Relaxed surfaces of AgYTe2 (P-421m)

Miller indices refer to the conventional cell with roughly a = 7.2 Å, c = 4.7 Å. A slab's termination, or an adsorbate's site, needn't be the most stable one. Unless it was free, the lattice is the bulk crystal's, which may come from another functional.

A (001) slab with H2O added as an adsorbate (Ag4H2OTe8Y4), relaxed in RPBE with the first 8 atoms held:
19
Lattice="7.2335 0 0 0 7.2335 0 0 0 22.7742" pbc="T T F"
Te 5.632 2.015 6.265
Te 1.602 5.219 6.265
Y 3.617 0 7.299
Ag 0 0 7.693
Ag 3.617 3.617 7.693
Y 0 3.617 8.348
Te 2.06 1.557 9.238
Te 5.174 5.677 9.238
Te 1.53 5.147 11.034
Te 5.731 2.114 11.091
Y 3.631 0.015 11.825
Ag 7.188 0.028 12.519
Ag 3.645 3.571 12.519
Y 0.086 3.704 13.157
Te 2.047 1.498 13.986
Te 5.115 5.664 13.985
O 1.224 4.84 15.035
H 2.191 4.704 15.087
H 1.098 5.808 15.084
